Relaxed crystal structures

BiI2Cl (Immm), relaxed in r2SCAN+D4:
{"group": "Immm", "cell": {"a": 4.366, "b": 5.431, "c": 13.442}, "sites": [["Bi", "2a", 0, 0, 0], ["Cl", "2d", 0.5, 0, 0.5], ["I", "4j", 0.5, 0, 0.1624]]}

BiI2Cl (C2/m), relaxed in r2SCAN+D4:
{"group": "C2/m", "cell": {"a": 15.162, "b": 4.35, "c": 10.51, "beta": 111.8}, "sites": [["Bi", "2a", 0, 0, 0], ["Bi", "2c", 0, 0, 0.5], ["Cl", "4i", 0.0526, 0, 0.2778], ["I", "4i", 0.6518, 0, 0.0386], ["I", "4i", 0.6533, 0, 0.6217]]}

BiI2Br (C2/m), relaxed in r2SCAN+D4:
{"group": "C2/m", "cell": {"a": 15.515, "b": 4.343, "c": 10.83, "beta": 113.45}, "sites": [["Bi", "2a", 0, 0, 0], ["Bi", "2c", 0, 0, 0.5], ["Br", "4i", 0.0696, 0, 0.2892], ["I", "4i", 0.6487, 0, 0.0308], ["I", "4i", 0.6494, 0, 0.6363]]}

BiSbI4Cl2 (C2/m), relaxed in r2SCAN+D4:
{"group": "C2/m", "cell": {"a": 15.148, "b": 4.303, "c": 10.44, "beta": 111.84}, "sites": [["Bi", "2a", 0, 0, 0], ["Sb", "2c", 0, 0, 0.5], ["Cl", "4i", 0.0479, 0, 0.2792], ["I", "4i", 0.6537, 0, 0.0444], ["I", "4i", 0.6501, 0, 0.619]]}

BiSbI4Cl2 (Cm), relaxed in r2SCAN+D4:
{"group": "Cm", "cell": {"a": 15.185, "b": 4.305, "c": 10.7, "beta": 112.44}, "sites": [["Bi", "2a", 0, 0, 0], ["Sb", "2a", 0.0177, 0, 0.5059], ["I", "2a", 0.3485, 0, 0.9702], ["I", "2a", 0.3663, 0, 0.3897], ["I", "2a", 0.6666, 0, 0.6303], ["I", "2a", 0.6564, 0, 0.0586], ["Cl", "2a", 0.06, 0, 0.3068], ["Cl", "2a", 0.959, 0, 0.7472]]}
